Relaxed structures from a DFT study of SiH2(NMe2)2 adsorbed on amorphous SiO2 with 4.1 OH per nm²

They can include metastable forms and reference structures, such as a clean host or a free molecule. Learned potentials proposed many of the starting structures, and made any amorphous part.

A slab (C4H26N2O60Si30), relaxed in r2SCAN+rVV10 with the first 34 atoms held:
122
Lattice="12.0481 0 0 -0.1842 12.0409 0 0 0 32" pbc="T T F"
H 6.495 8.504 5
H 1.397 2.37 5.221
H 5.891 4.253 5.189
H 11.44 11.547 5.236
O 0.269 11.591 5.618
O 0.771 2.226 5.933
O 8.161 3.645 6.092
H 10.633 4.226 6.212
Si 6.606 3.958 6.436
Si 6.571 8.685 6.449
Si 0.771 0.764 6.654
O 7.192 10.182 6.744
H 2.94 4.14 6.884
Si 9.444 3.98 7.027
O 5.941 2.668 7.147
O 7.549 7.546 7.092
O 5.076 8.57 7.086
O 2.237 0.405 7.21
O 6.488 5.182 7.481
O 9.145 0.083 7.704
O 11.695 0.874 7.784
O 9.067 5.368 7.81
O 3.884 10.753 7.875
O 9.703 2.679 7.951
Si 7.654 6.183 7.968
Si 7.948 10.878 8
Si 3.326 0.06 8.346
Si 10.2 1.178 8.301
Si 4.285 9.267 8.312
O 8.806 9.659 8.647
O 2.967 8.441 8.835
O 6.863 11.426 9.101
O 5.329 9.28 9.562
O 2.308 11.819 9.685
Si 3.014 4.293 8.33
O 3.014 5.889 8.462
O 4.473 1.163 8.661
Si 5.368 2.514 8.669
O 4.383 3.744 8.99
O 1.805 3.587 9.152
O 7.32 6.418 9.536
Si 2.85 7.02 9.572
O 6.534 2.626 9.806
O 10.359 1.099 9.902
Si 9.198 9.467 10.211
O 1.405 6.79 10.272
O 10.689 9.988 10.471
O 11.733 3.278 10.568
O 4.133 7.029 10.578
Si 1.301 3.316 10.67
O 9.001 7.956 10.713
Si 7.112 11.49 10.704
O 9.049 3.177 10.794
Si 10.459 2.358 10.926
Si 4.964 8.399 10.911
O 7.977 0.86 11.019
Si 7.613 2.431 11.007
Si 7.659 7.075 10.968
Si 2.012 0.286 11.14
O 8.182 10.357 11.103
O 1.952 1.92 11.224
O 0.337 11.784 11.369
O 6.408 7.989 11.495
O 1.705 4.581 11.634
Si 1.177 6.128 11.742
O 5.875 11.334 11.736
Si 11.439 10.556 11.782
O 3.977 9.262 11.851
O 7.946 6.035 12.164
O 11.724 6.161 12.35
O 0.255 9.305 12.32
O 2.773 11.635 12.265
O 10.738 1.805 12.414
O 7.119 2.739 12.517
O 1.981 7.177 12.705
O 10.363 11.179 12.85
Si 3.374 10.286 12.951
Si 1.181 8.456 13.35
Si 10.297 0.65 13.448
H 7.99 10.346 13.439
Si 5.957 11.276 13.389
Si 8.29 6.426 13.721
O 9.723 7.204 13.721
O 8.742 0.903 13.773
Si 7.396 1.838 13.869
Si 11.216 6.602 13.863
O 2.278 9.516 13.872
O 7.128 10.245 13.86
O 4.571 10.681 13.943
O 6.23 0.724 13.979
H 0.702 2.881 14.14
H 2.238 3.772 14.112
H 4.796 4.82 14.189
H 7.022 8.249 14.158
O 7.136 7.318 14.397
O 0.164 7.789 14.418
H 3.843 7.167 14.458
O 8.476 5.066 14.597
C 1.556 3.201 14.741
O 11.231 0.841 14.76
H 9.408 4.945 14.882
O 11.172 5.349 14.859
H 7.677 3.679 15.044
H 2.072 2.3 15.098
O 7.363 2.757 15.17
C 4.729 4.769 15.284
H 0.004 4.905 15.257
H 11.24 0.141 15.414
C 3.742 6.971 15.53
H 4.639 3.72 15.57
H 5.671 5.15 15.693
N 3.603 5.546 15.779
N 1.091 4.041 15.857
H 2.869 7.512 15.898
H 4.635 7.37 16.025
H 11.396 2.924 16.251
Si 2.4 4.856 16.748
C 0.235 3.274 16.779
H 0.761 2.403 17.187
H 1.721 5.901 17.549
H 2.99 3.788 17.602
H 11.968 3.914 17.606

A slab (C4H26N2O60Si30), relaxed in r2SCAN+rVV10 with the first 34 atoms held:
122
Lattice="12.0481 0 0 -0.1842 12.0409 0 0 0 32" pbc="T T F"
H 6.495 8.504 5
H 1.397 2.37 5.221
H 5.891 4.253 5.189
H 11.44 11.547 5.236
O 0.269 11.591 5.618
O 0.771 2.226 5.933
O 8.161 3.645 6.092
H 10.633 4.226 6.212
Si 6.606 3.958 6.436
Si 6.571 8.685 6.449
Si 0.771 0.764 6.654
O 7.192 10.182 6.744
H 2.94 4.14 6.884
Si 9.444 3.98 7.027
O 5.941 2.668 7.147
O 7.549 7.546 7.092
O 5.076 8.57 7.086
O 2.237 0.405 7.21
O 6.488 5.182 7.481
O 9.145 0.083 7.704
O 11.695 0.874 7.784
O 9.067 5.368 7.81
O 3.884 10.753 7.875
O 9.703 2.679 7.951
Si 7.654 6.183 7.968
Si 7.948 10.878 8
Si 3.326 0.06 8.346
Si 10.2 1.178 8.301
Si 4.285 9.267 8.312
O 8.806 9.659 8.647
O 2.967 8.441 8.835
O 6.863 11.426 9.101
O 5.329 9.28 9.562
O 2.308 11.819 9.685
Si 3.012 4.295 8.33
O 3.013 5.891 8.46
O 4.473 1.163 8.661
Si 5.365 2.515 8.668
O 4.38 3.743 8.989
O 1.799 3.597 9.154
O 7.316 6.422 9.534
Si 2.854 7.02 9.572
O 6.533 2.628 9.804
O 10.353 1.095 9.903
Si 9.197 9.467 10.213
O 1.413 6.797 10.28
O 10.688 9.987 10.482
O 11.729 3.269 10.565
O 4.139 7.028 10.576
Si 1.296 3.314 10.671
O 8.998 7.956 10.713
Si 7.111 11.491 10.703
O 9.046 3.175 10.797
Si 10.454 2.353 10.928
Si 4.963 8.4 10.911
O 7.972 0.861 11.019
Si 7.608 2.432 11.006
Si 7.654 7.077 10.966
Si 2.011 0.286 11.139
O 8.182 10.359 11.105
O 1.96 1.919 11.21
O 0.331 11.792 11.366
O 6.409 7.997 11.495
O 1.685 4.58 11.64
Si 1.172 6.13 11.744
O 5.872 11.334 11.733
O 3.968 9.26 11.846
Si 11.44 10.563 11.788
O 7.933 6.033 12.158
O 11.708 6.184 12.326
O 0.267 9.316 12.325
O 2.76 11.625 12.271
O 10.732 1.803 12.418
O 7.109 2.738 12.515
O 1.974 7.163 12.728
O 10.37 11.185 12.864
Si 3.367 10.277 12.953
Si 1.176 8.452 13.358
H 7.983 10.335 13.421
Si 5.954 11.273 13.383
Si 10.286 0.656 13.455
Si 8.263 6.423 13.717
O 9.695 7.209 13.714
O 8.726 0.899 13.767
Si 11.188 6.611 13.836
Si 7.383 1.837 13.865
H 1.198 2.576 13.915
O 2.284 9.498 13.886
O 7.127 10.245 13.856
O 4.57 10.672 13.938
O 6.219 0.719 13.981
H 3.074 4.199 14.198
H 6.994 8.24 14.154
O 7.11 7.31 14.395
O 0.138 7.789 14.412
O 8.454 5.063 14.591
O 11.191 0.85 14.791
Si 2.156 3.226 14.832
H 9.391 4.927 14.85
O 11.139 5.339 14.815
H 7.656 3.68 15.041
H 1.716 0.454 15.104
O 7.353 2.754 15.169
H -0.03 4.88 15.159
H 11.125 0.17 15.463
N 3.042 1.997 15.602
H 3.139 11.961 15.63
C 2.531 0.655 15.801
H 2.421 5.925 15.822
N 1.16 4.24 15.903
H 5 1.567 16.231
H 4.61 3.28 16.162
C 4.208 2.298 16.415
H 11.925 2.636 16.363
C 1.831 5.372 16.553
H 2.152 0.503 16.824
C 0.387 3.452 16.877
H 1.084 6.051 16.974
H 11.68 4.087 17.349
H 2.494 5.045 17.363
H 3.973 2.285 17.489
H 1.031 3.035 17.66

A slab (C4H26N2O60Si30), relaxed in r2SCAN+rVV10 with the first 34 atoms held:
122
Lattice="12.0481 0 0 -0.1842 12.0409 0 0 0 32" pbc="T T F"
H 6.495 8.504 5
H 1.397 2.37 5.221
H 5.891 4.253 5.189
H 11.44 11.547 5.236
O 0.269 11.591 5.618
O 0.771 2.226 5.933
O 8.161 3.645 6.092
H 10.633 4.226 6.212
Si 6.606 3.958 6.436
Si 6.571 8.685 6.449
Si 0.771 0.764 6.654
O 7.192 10.182 6.744
H 2.94 4.14 6.884
Si 9.444 3.98 7.027
O 5.941 2.668 7.147
O 7.549 7.546 7.092
O 5.076 8.57 7.086
O 2.237 0.405 7.21
O 6.488 5.182 7.481
O 9.145 0.083 7.704
O 11.695 0.874 7.784
O 9.067 5.368 7.81
O 3.884 10.753 7.875
O 9.703 2.679 7.951
Si 7.654 6.183 7.968
Si 7.948 10.878 8
Si 3.326 0.06 8.346
Si 10.2 1.178 8.301
Si 4.285 9.267 8.312
O 8.806 9.659 8.647
O 2.967 8.441 8.835
O 6.863 11.426 9.101
O 5.329 9.28 9.562
O 2.308 11.819 9.685
Si 3.009 4.292 8.329
O 3.001 5.887 8.465
O 4.472 1.164 8.66
Si 5.363 2.516 8.668
O 4.379 3.746 8.99
O 1.798 3.576 9.137
O 7.321 6.419 9.536
Si 2.841 7.021 9.573
O 6.529 2.627 9.805
O 10.351 1.097 9.903
Si 9.199 9.474 10.215
O 1.397 6.796 10.278
O 10.686 9.998 10.496
O 11.732 3.273 10.56
O 4.129 7.028 10.576
Si 1.301 3.311 10.66
O 8.999 7.962 10.716
Si 7.11 11.493 10.704
O 9.043 3.182 10.779
Si 10.453 2.361 10.921
Si 4.959 8.399 10.909
O 7.965 0.866 11.036
Si 7.609 2.438 11.004
Si 7.655 7.082 10.965
Si 2.017 0.286 11.142
O 8.181 10.364 11.102
O 1.962 1.919 11.21
O 0.342 11.787 11.381
O 6.403 7.991 11.492
O 1.714 4.582 11.607
Si 1.192 6.123 11.75
O 5.869 11.328 11.729
O 3.97 9.259 11.847
Si 11.427 10.578 11.809
O 7.941 6.046 12.167
O 2.78 11.633 12.265
O 10.715 1.823 12.412
O 11.739 6.122 12.378
O 0.224 9.321 12.369
O 7.114 2.765 12.511
O 1.975 7.203 12.693
H 4.396 5.353 12.815
O 10.359 11.223 12.867
H 4.077 3.616 12.973
Si 3.377 10.283 12.953
Si 1.179 8.466 13.366
Si 5.961 11.282 13.38
Si 10.29 0.684 13.476
C 4.298 4.529 13.531
H 8.03 10.422 13.516
Si 8.26 6.454 13.722
O 9.724 7.176 13.739
O 8.739 0.969 13.816
Si 7.369 1.866 13.867
H 1.395 2.952 13.925
Si 11.22 6.603 13.863
O 2.287 9.514 13.882
O 7.144 10.273 13.865
O 4.586 10.667 13.937
O 6.218 0.736 13.956
H 5.269 4.392 14.026
H 7.04 8.321 14.14
O 7.129 7.384 14.373
O 0.176 7.761 14.433
N 3.244 4.812 14.494
O 8.386 5.098 14.619
H 3.643 6.868 14.621
O 11.213 0.743 14.802
H 1.807 0.745 14.886
O 11.13 5.346 14.893
Si 2.226 3.541 15.006
H 7.567 3.715 15.049
H 9.288 4.958 14.955
O 7.29 2.782 15.172
H 11.942 4.958 15.26
C 3.52 6.002 15.28
H 11.077 1.459 15.424
H 3.379 0.167 15.475
C 2.557 0.863 15.669
N 3.055 2.224 15.695
H 1.273 4.259 15.944
H 4.448 5.904 15.86
H 2.699 6.208 15.968
H 4.964 1.759 16.435
H 2.093 0.573 16.622
H 4.505 3.452 16.586
C 4.127 2.43 16.652
H 3.798 2.247 17.684

A slab (C4H26N2O60Si30), relaxed in r2SCAN+rVV10 with the first 34 atoms held:
122
Lattice="12.0481 0 0 -0.1842 12.0409 0 0 0 32" pbc="T T F"
H 6.495 8.504 5
H 1.397 2.37 5.221
H 5.891 4.253 5.189
H 11.44 11.547 5.236
O 0.269 11.591 5.618
O 0.771 2.226 5.933
O 8.161 3.645 6.092
H 10.633 4.226 6.212
Si 6.606 3.958 6.436
Si 6.571 8.685 6.449
Si 0.771 0.764 6.654
O 7.192 10.182 6.744
H 2.94 4.14 6.884
Si 9.444 3.98 7.027
O 5.941 2.668 7.147
O 7.549 7.546 7.092
O 5.076 8.57 7.086
O 2.237 0.405 7.21
O 6.488 5.182 7.481
O 9.145 0.083 7.704
O 11.695 0.874 7.784
O 9.067 5.368 7.81
O 3.884 10.753 7.875
O 9.703 2.679 7.951
Si 7.654 6.183 7.968
Si 7.948 10.878 8
Si 3.326 0.06 8.346
Si 10.2 1.178 8.301
Si 4.285 9.267 8.312
O 8.806 9.659 8.647
O 2.967 8.441 8.835
O 6.863 11.426 9.101
O 5.329 9.28 9.562
O 2.308 11.819 9.685
Si 3.012 4.295 8.33
O 3.013 5.891 8.46
O 4.473 1.163 8.661
Si 5.366 2.515 8.668
O 4.38 3.743 8.989
O 1.799 3.597 9.154
O 7.316 6.422 9.534
Si 2.854 7.02 9.572
O 6.533 2.627 9.804
O 10.353 1.095 9.903
Si 9.198 9.467 10.212
O 1.413 6.797 10.28
O 10.688 9.986 10.481
O 11.729 3.269 10.565
O 4.139 7.028 10.576
Si 1.297 3.314 10.671
O 8.998 7.956 10.713
Si 7.111 11.49 10.703
O 9.047 3.175 10.798
Si 10.455 2.353 10.928
Si 4.963 8.4 10.911
O 7.972 0.861 11.019
Si 7.609 2.432 11.007
Si 7.654 7.077 10.966
Si 2.011 0.286 11.139
O 8.182 10.359 11.104
O 1.959 1.919 11.21
O 0.332 11.79 11.367
O 6.409 7.997 11.495
O 1.686 4.58 11.64
Si 1.173 6.13 11.744
O 5.872 11.333 11.733
O 3.968 9.26 11.846
Si 11.44 10.561 11.788
O 7.934 6.033 12.159
O 11.709 6.183 12.327
O 0.265 9.315 12.326
O 2.761 11.625 12.271
O 10.733 1.802 12.417
O 7.109 2.737 12.515
O 1.975 7.163 12.728
O 10.369 11.184 12.862
Si 3.368 10.276 12.953
Si 1.177 8.451 13.358
H 7.983 10.333 13.418
Si 5.955 11.272 13.383
Si 10.287 0.655 13.454
Si 8.264 6.422 13.717
O 9.697 7.208 13.715
O 8.728 0.9 13.768
Si 11.19 6.61 13.837
Si 7.383 1.837 13.865
H 1.209 2.573 13.917
O 2.284 9.498 13.886
O 7.128 10.245 13.855
O 4.571 10.672 13.938
O 6.221 0.718 13.982
H 3.076 4.206 14.205
H 6.995 8.24 14.155
O 7.111 7.31 14.396
O 0.139 7.787 14.413
O 8.455 5.062 14.591
O 11.195 0.846 14.789
Si 2.161 3.228 14.836
H 9.392 4.927 14.85
O 11.141 5.337 14.814
H 7.657 3.68 15.04
H 1.732 0.454 15.108
O 7.353 2.755 15.169
H -0.03 4.878 15.16
H 11.133 0.162 15.458
N 3.052 2.002 15.607
H 3.158 11.967 15.633
C 2.546 0.657 15.805
H 2.418 5.923 15.838
N 1.158 4.235 15.906
H 5.011 1.58 16.238
H 4.614 3.292 16.17
C 4.216 2.307 16.422
H 11.923 2.628 16.353
C 1.825 5.366 16.564
H 2.169 0.503 16.828
C 0.382 3.442 16.872
H 1.075 6.041 16.984
H 11.673 4.074 17.345
H 2.485 5.036 17.376
H 3.98 2.293 17.496
H 1.023 3.021 17.656
